Relaxed structures from a DFT study of these cases:
- methoxo(methyl)bis(methylcyclopentadienyl)hafnium adsorbed on amorphous SiO2 with 4.1 Si-CH3 per nm²
- the reaction Hf(MeCp)2Me(OMe) → Hf(MeCp)2(OMe)* + Me* (opening one of the surface's Si-O bonds; Hf(MeCp)2Me(OMe) = methoxo(methyl)bis(methylcyclopentadienyl)hafnium) on amorphous SiO2 with 4.1 Si-CH3 per nm²

They can include metastable forms and reference structures, such as a clean host or a free molecule. Learned potentials proposed many of the starting structures, and made any amorphous part.

A slab (C6H24O54Si29), relaxed in r2SCAN+rVV10 with the first 34 atoms held:
113
Lattice="12.0481 0 0 -0.1842 12.0409 0 0 0 35" pbc="T T F"
H 6.495 8.504 6
H 1.397 2.37 6.221
H 5.891 4.253 6.189
H 11.44 11.547 6.236
O 0.269 11.59 6.618
O 0.771 2.226 6.933
O 8.161 3.645 7.092
H 10.634 4.226 7.212
Si 6.606 3.958 7.436
Si 6.571 8.685 7.449
Si 0.771 0.764 7.654
O 7.192 10.182 7.744
H 2.94 4.14 7.884
Si 9.444 3.98 8.027
O 5.941 2.668 8.148
O 7.549 7.546 8.092
O 5.076 8.57 8.086
O 2.237 0.405 8.21
O 6.488 5.182 8.481
O 9.145 0.083 8.704
O 11.695 0.874 8.784
O 9.067 5.368 8.81
O 3.884 10.753 8.875
O 9.703 2.679 8.951
Si 7.654 6.183 8.968
Si 7.948 10.878 9
Si 3.326 0.06 9.346
Si 10.2 1.178 9.301
Si 4.285 9.267 9.312
O 8.806 9.659 9.647
O 2.968 8.441 9.835
O 6.863 11.426 10.101
O 5.329 9.28 10.562
O 2.308 11.819 10.685
Si 2.996 4.306 9.335
O 2.989 5.9 9.481
O 4.468 1.165 9.659
Si 5.356 2.518 9.666
O 4.366 3.745 9.985
O 1.779 3.63 10.172
O 7.331 6.455 10.527
Si 2.85 7.031 10.595
O 6.513 2.622 10.814
O 10.333 1.086 10.901
Si 9.224 9.486 11.203
O 1.421 6.818 11.339
O 10.703 10.049 11.438
O 11.709 3.271 11.583
O 4.147 7.029 11.584
Si 1.28 3.34 11.688
O 9.045 7.974 11.715
Si 7.104 11.454 11.711
O 9.016 3.142 11.82
Si 10.44 2.334 11.933
Si 4.982 8.398 11.916
Si 7.571 2.407 12.025
Si 7.706 7.088 11.962
Si 2.027 0.321 12.131
O 7.923 0.839 12.065
O 8.204 10.356 12.093
O 1.976 1.956 12.215
O 0.339 11.86 12.356
O 6.425 7.96 12.512
O 1.653 4.597 12.683
Si 11.458 10.613 12.748
O 5.883 11.219 12.743
Si 1.168 6.159 12.807
O 3.969 9.249 12.848
O 8.066 5.99 13.069
O 0.337 9.364 13.192
O 2.795 11.664 13.247
O 10.734 1.773 13.407
O 11.717 6.208 13.439
O 7.052 2.723 13.536
O 1.951 7.204 13.8
Si 3.384 10.307 13.931
O 10.414 11.197 13.863
H 10.397 4.317 14.177
H 8.919 3.447 14.294
Si 1.163 8.554 14.324
Si 5.996 11.187 14.404
Si 10.319 0.655 14.504
Si 8.567 5.843 14.623
H 7.108 9.071 14.707
H 8.317 10.343 14.696
O 8.758 0.97 14.849
C 9.475 4.243 14.755
O 6.209 0.669 14.927
Si 7.347 1.807 14.892
O 2.268 9.584 14.865
O 4.568 10.655 14.945
Si 11.32 6.654 14.999
O 9.727 6.959 14.999
C 7.319 10.088 15.041
H 6.282 5.453 15.421
O 0.057 8.047 15.385
H 6.751 7.139 15.619
C 7.102 6.11 15.716
H 0.355 0.705 15.784
H 9.733 3.966 15.776
H -0.053 4.398 15.839
C 11.342 0.824 16.019
H 7.302 10.101 16.133
C 11.951 5.414 16.225
H 11.204 1.802 16.484
C 7.119 2.747 16.456
H 6.101 3.14 16.487
H 0.914 5.713 16.511
H 7.808 3.563 16.636
H 11.078 0.059 16.752
H 7.327 5.935 16.769
H 11.346 5.409 17.134
H 7.213 2.029 17.274

A slab (C6H24O54Si29), relaxed in r2SCAN+rVV10 with the first 34 atoms held:
113
Lattice="12.0481 0 0 -0.1842 12.0409 0 0 0 35" pbc="T T F"
H 6.495 8.504 6
H 1.397 2.37 6.221
H 5.891 4.253 6.189
H 11.44 11.547 6.236
O 0.269 11.591 6.618
O 0.771 2.226 6.933
O 8.161 3.645 7.092
H 10.633 4.226 7.212
Si 6.606 3.958 7.436
Si 6.571 8.685 7.449
Si 0.771 0.764 7.654
O 7.192 10.182 7.743
H 2.94 4.14 7.884
Si 9.444 3.98 8.027
O 5.941 2.668 8.147
O 7.549 7.546 8.092
O 5.076 8.57 8.086
O 2.237 0.405 8.21
O 6.488 5.182 8.481
O 9.145 0.083 8.704
O 11.695 0.874 8.784
O 9.067 5.368 8.81
O 3.884 10.753 8.875
O 9.703 2.679 8.951
Si 7.654 6.183 8.968
Si 7.948 10.878 9.001
Si 3.326 0.06 9.346
Si 10.2 1.178 9.301
Si 4.285 9.267 9.312
O 8.806 9.659 9.647
O 2.968 8.441 9.835
O 6.863 11.426 10.101
O 5.329 9.28 10.562
O 2.308 11.819 10.685
Si 2.997 4.306 9.335
O 2.99 5.9 9.478
O 4.468 1.165 9.659
Si 5.356 2.518 9.666
O 4.367 3.745 9.986
O 1.779 3.631 10.172
O 7.33 6.454 10.527
Si 2.85 7.03 10.593
O 6.513 2.621 10.813
O 10.333 1.087 10.901
Si 9.223 9.486 11.204
O 1.422 6.817 11.338
O 10.7 10.051 11.442
O 11.709 3.272 11.581
O 4.146 7.029 11.582
Si 1.28 3.34 11.688
O 9.044 7.974 11.716
Si 7.104 11.455 11.711
O 9.016 3.142 11.822
Si 10.44 2.335 11.932
Si 4.982 8.397 11.915
Si 7.57 2.406 12.025
Si 7.706 7.087 11.963
Si 2.027 0.32 12.132
O 7.923 0.839 12.066
O 8.201 10.354 12.094
O 1.975 1.956 12.215
O 0.34 11.859 12.359
O 6.424 7.958 12.512
O 1.654 4.596 12.684
O 5.883 11.221 12.743
Si 1.169 6.158 12.805
O 3.97 9.248 12.848
Si 11.456 10.614 12.752
O 8.065 5.991 13.071
O 0.331 9.363 13.196
O 2.796 11.665 13.247
O 10.737 1.777 13.406
O 11.719 6.206 13.44
O 7.048 2.721 13.535
O 1.952 7.205 13.796
Si 3.384 10.307 13.931
O 10.414 11.2 13.867
H 10.392 4.315 14.182
H 8.912 3.45 14.297
Si 1.163 8.553 14.325
Si 5.997 11.185 14.405
Si 10.319 0.66 14.504
Si 8.567 5.848 14.625
H 7.134 9.075 14.659
H 8.321 10.363 14.737
C 9.471 4.244 14.76
O 6.212 0.665 14.931
O 8.759 0.975 14.851
Si 7.344 1.808 14.892
O 2.268 9.584 14.863
O 4.568 10.654 14.945
Si 11.323 6.651 15.001
O 9.731 6.96 15
C 7.317 10.081 15.039
O 0.063 8.042 15.389
H 6.301 5.434 15.472
H 6.729 7.138 15.581
C 7.108 6.124 15.722
H 0.352 0.698 15.794
H 9.727 3.966 15.78
H -0.038 4.396 15.823
C 11.34 0.836 16.021
H 7.265 10.05 16.13
C 11.951 5.407 16.223
H 11.212 1.824 16.466
C 7.109 2.749 16.453
H 6.086 3.127 16.483
H 0.907 5.712 16.524
H 7.787 3.577 16.629
H 11.061 0.089 16.767
H 7.353 6.005 16.779
H 11.335 5.383 17.124
H 7.213 2.036 17.274

A slab (C20H44HfO55Si29), relaxed in r2SCAN+rVV10 with the first 34 atoms held:
149
Lattice="12.0481 0 0 -0.1842 12.0409 0 0 0 35" pbc="T T F"
H 6.495 8.504 6
H 1.397 2.37 6.221
H 5.891 4.253 6.189
H 11.44 11.547 6.236
O 0.269 11.59 6.618
O 0.771 2.226 6.933
O 8.161 3.645 7.092
H 10.634 4.226 7.212
Si 6.606 3.958 7.436
Si 6.571 8.685 7.449
Si 0.771 0.764 7.654
O 7.192 10.182 7.744
H 2.94 4.14 7.884
Si 9.444 3.98 8.027
O 5.941 2.668 8.148
O 7.549 7.546 8.092
O 5.076 8.57 8.086
O 2.237 0.405 8.21
O 6.488 5.182 8.481
O 9.145 0.083 8.704
O 11.695 0.874 8.784
O 9.067 5.368 8.81
O 3.884 10.753 8.875
O 9.703 2.679 8.951
Si 7.654 6.183 8.968
Si 7.948 10.878 9.001
Si 3.326 0.06 9.347
Si 10.2 1.178 9.301
Si 4.285 9.267 9.312
O 8.806 9.659 9.647
O 2.968 8.441 9.835
O 6.863 11.426 10.101
O 5.329 9.28 10.562
O 2.308 11.819 10.685
Si 2.987 4.306 9.347
O 2.911 5.89 9.572
O 4.468 1.174 9.67
Si 5.359 2.532 9.666
O 4.374 3.765 9.978
O 1.797 3.557 10.161
O 7.344 6.387 10.545
Si 2.816 7.057 10.661
O 6.546 2.677 10.781
O 10.375 1.075 10.889
Si 9.246 9.482 11.184
O 10.748 9.993 11.414
O 1.414 6.876 11.475
O 11.752 3.278 11.624
O 4.131 7.066 11.631
O 9.064 7.955 11.627
Si 1.321 3.331 11.697
Si 7.144 11.498 11.723
O 9.102 3.172 11.779
Si 10.49 2.319 11.921
Si 5.032 8.402 11.925
O 7.952 0.904 12.003
Si 7.636 2.481 11.969
Si 7.753 7.057 11.955
Si 2.04 0.297 12.139
O 8.233 10.373 12.074
O 1.946 1.923 12.243
O 6.476 7.944 12.489
O 0.416 11.708 12.459
O 1.773 4.596 12.648
Si 11.436 10.518 12.778
Si 1.143 6.109 12.903
O 4.132 9.295 12.914
O 5.999 11.322 12.861
O 8.167 6.068 13.158
O 2.913 11.724 13.189
O 10.773 1.641 13.342
O 0.142 9.223 13.379
O 7.161 2.893 13.466
O 11.707 5.827 13.507
O 10.308 11.126 13.78
Si 3.462 10.379 13.909
O 1.764 7.183 13.975
H 10.175 8.261 14.048
H 8.589 9.024 14.006
Si 10.257 0.568 14.438
H 4.143 5.159 14.515
Si 1.108 8.59 14.528
Si 5.973 11.46 14.52
C 9.214 8.329 14.556
O 8.717 1.007 14.724
Si 8.564 6.616 14.681
Si 7.419 2.003 14.823
O 2.318 9.641 14.75
O 6.155 0.991 14.931
H 10.29 3.111 14.922
H 0.01 2.89 15.003
H 2.846 4.072 14.978
Si 11.341 5.284 15.042
O 4.543 10.869 14.985
C 11.216 3.493 15.331
C 3.794 4.502 15.313
O 9.81 5.783 15.336
H 8.221 10.633 15.268
H 4.502 3.677 15.408
H 6.309 7.187 15.414
H 9.388 8.744 15.549
H 6.929 9.451 15.51
C 7.179 10.511 15.527
H 6.575 5.463 15.563
C 7.043 6.435 15.719
H 0.18 0.275 15.852
H 3.031 7.26 15.924
C 11.163 0.441 16.037
O 0.415 5.776 16.095
C 0.233 8.629 16.144
H 8.33 3.806 16.242
H 11.419 7.977 16.233
C 7.563 3.036 16.335
H -0.088 9.667 16.276
H 11.165 3.416 16.419
H 10.597 11.59 16.543
H 2.835 2.128 16.617
H 6.621 3.522 16.591
C 3.65 5.251 16.601
H 7.031 10.865 16.553
H 11.054 1.289 16.705
C 3.253 6.601 16.745
H 7.232 6.561 16.787
H 0.931 8.387 16.944
H 7.836 2.379 17.166
H 1.459 1.278 17.344
C 2.137 2.129 17.463
O 1.408 3.316 17.531
Hf 1.376 5.242 17.779
C 3.874 4.75 17.91
H 10.232 5.605 17.984
H 4.183 3.743 18.147
C 3.2 6.923 18.119
H 2.715 1.964 18.381
H 10.172 3.009 18.515
H 2.948 7.886 18.537
C 11.045 5.584 18.696
C 3.597 5.769 18.844
H 11.695 7.719 18.766
H 11.729 2.335 19.014
C 11.828 6.701 19.096
C 10.956 3.061 19.272
C 11.518 4.439 19.363
H 3.677 5.684 19.917
C 0.744 6.24 20.013
C 0.584 4.839 20.15
H 10.515 2.762 20.227
H 1.486 6.845 20.511
H 1.178 4.187 20.774

A slab (C20H44HfO55Si29), relaxed in r2SCAN+rVV10 with the first 34 atoms held:
149
Lattice="12.0481 0 0 -0.1842 12.0409 0 0 0 35" pbc="T T F"
H 6.495 8.504 6
H 1.397 2.37 6.221
H 5.891 4.253 6.189
H 11.44 11.547 6.236
O 0.269 11.591 6.618
O 0.771 2.226 6.933
O 8.161 3.645 7.092
H 10.633 4.226 7.212
Si 6.606 3.958 7.436
Si 6.571 8.685 7.449
Si 0.771 0.764 7.654
O 7.192 10.182 7.743
H 2.94 4.14 7.884
Si 9.444 3.98 8.027
O 5.941 2.668 8.147
O 7.549 7.546 8.092
O 5.076 8.57 8.086
O 2.237 0.405 8.21
O 6.488 5.182 8.481
O 9.145 0.083 8.704
O 11.695 0.874 8.784
O 9.067 5.368 8.81
O 3.884 10.753 8.875
O 9.703 2.679 8.951
Si 7.654 6.183 8.968
Si 7.948 10.878 9.001
Si 3.326 0.06 9.346
Si 10.2 1.178 9.301
Si 4.285 9.267 9.312
O 8.806 9.659 9.647
O 2.968 8.441 9.835
O 6.863 11.426 10.101
O 5.329 9.28 10.562
O 2.308 11.819 10.685
Si 2.994 4.306 9.335
O 2.986 5.9 9.478
O 4.468 1.165 9.659
Si 5.355 2.519 9.665
O 4.364 3.745 9.984
O 1.778 3.63 10.174
O 7.332 6.459 10.527
Si 2.85 7.03 10.595
O 6.512 2.625 10.813
O 10.331 1.086 10.902
Si 9.229 9.488 11.202
O 1.423 6.816 11.341
O 10.706 10.057 11.435
O 11.711 3.266 11.59
O 4.151 7.026 11.578
Si 1.282 3.339 11.692
O 9.047 7.978 11.718
Si 7.106 11.455 11.709
O 9.014 3.142 11.824
Si 10.437 2.333 11.935
Si 4.983 8.396 11.915
Si 7.567 2.409 12.026
Si 7.707 7.091 11.963
Si 2.037 0.321 12.135
O 7.917 0.841 12.067
O 8.21 10.361 12.089
O 1.983 1.956 12.217
O 0.35 11.86 12.37
O 6.427 7.963 12.514
O 1.653 4.596 12.686
Si 11.463 10.613 12.749
O 5.885 11.21 12.739
Si 1.169 6.158 12.81
O 3.964 9.244 12.843
O 8.065 5.987 13.065
O 0.335 9.358 13.184
O 2.816 11.671 13.249
O 10.724 1.771 13.411
O 11.716 6.205 13.441
O 7.042 2.723 13.536
O 1.949 7.205 13.801
Si 3.39 10.303 13.931
O 10.417 11.196 13.864
H 10.389 4.309 14.195
H 8.909 3.442 14.313
Si 1.163 8.554 14.323
Si 6.005 11.179 14.398
Si 10.303 0.651 14.503
Si 8.56 5.844 14.622
H 8.328 10.324 14.576
O 8.74 0.962 14.844
C 9.464 4.242 14.769
H 7.119 9.074 14.804
O 6.19 0.664 14.92
Si 7.33 1.803 14.889
O 2.258 9.599 14.856
O 4.586 10.625 14.943
Si 11.315 6.657 14.998
O 9.72 6.959 14.995
C 7.362 10.115 15.026
O 0.042 8.059 15.375
H 6.309 5.384 15.488
H 6.669 7.103 15.514
C 7.09 6.114 15.707
H 0.323 0.726 15.808
H 9.717 3.975 15.793
H 11.972 4.406 15.862
C 11.307 0.826 16.032
H 7.448 10.224 16.109
C 11.954 5.43 16.229
H 11.147 1.798 16.502
C 7.096 2.735 16.457
H 6.068 3.101 16.497
H 0.929 5.721 16.482
H 7.765 3.569 16.634
H 3.726 7.662 16.618
H 2.049 11.627 16.56
H 11.044 0.05 16.753
H 7.337 6.059 16.769
H 3.728 0.425 17.007
H 2.018 7.733 17.061
H 5.959 8.757 17.138
H 11.37 5.453 17.153
H 7.215 2.017 17.273
C 2.725 11.847 17.393
C 3.025 7.569 17.455
H 5.689 11.518 17.459
H 0.188 9.395 17.596
H 3.071 6.533 17.809
O 3.205 10.668 17.941
H 2.352 0.394 18.137
C 5.843 8.818 18.209
H 0.214 10.963 18.407
H 7.192 11.581 18.392
C 6.116 11.384 18.454
C 0.058 9.895 18.557
H 5.503 6.691 18.785
H 11.066 9.748 18.863
Hf 3.47 9.116 19.038
C 5.862 10.006 18.967
H 5.861 0.097 19.11
C 5.589 7.725 19.08
H 0.948 7.172 19.242
C 0.996 9.365 19.592
C 1.327 8.007 19.811
C 5.564 9.651 20.307
C 5.433 8.237 20.38
C 1.723 10.127 20.538
H 1.71 11.206 20.613
C 2.243 7.93 20.886
H 5.506 10.341 21.137
H 2.679 7.026 21.284
H 5.22 7.666 21.27
C 2.49 9.247 21.337
H 3.148 9.531 22.144
